Relaxed crystal structures

HoFeAl5 (P4/mmm), relaxed in r2SCAN:
{"group": "P4/mmm", "cell": {"a": 4.208, "c": 6.84}, "sites": [["Ho", "1a", 0, 0, 0], ["Fe", "1b", 0, 0, 0.5], ["Al", "1c", 0.5, 0.5, 0], ["Al", "4i", 0, 0.5, 0.3101]]}

Fe4CoAl (P3m1), relaxed in r2SCAN:
{"group": "P3m1", "cell": {"a": 4.041, "c": 5.022}, "sites": [["Al", "1a", 0, 0, 0], ["Co", "1b", "1/3", "2/3", 0.1758], ["Fe", "1c", "2/3", "1/3", 0.3141], ["Fe", "1a", 0, 0, 0.4997], ["Fe", "1b", "1/3", "2/3", 0.6693], ["Fe", "1c", "2/3", "1/3", 0.8043]]}

Ho3Fe2Ge4 (C2/m), relaxed in r2SCAN:
{"group": "C2/m", "cell": {"a": 10.666, "b": 4.176, "c": 8.099, "beta": 108.72}, "sites": [["Ho", "2a", 0, 0, 0], ["Ho", "4i", 0.3733, 0, 0.3068], ["Fe", "4i", 0.3158, 0, 0.6432], ["Ge", "4i", 0.0948, 0, 0.403], ["Ge", "4i", 0.2913, 0, 0.9245]]}
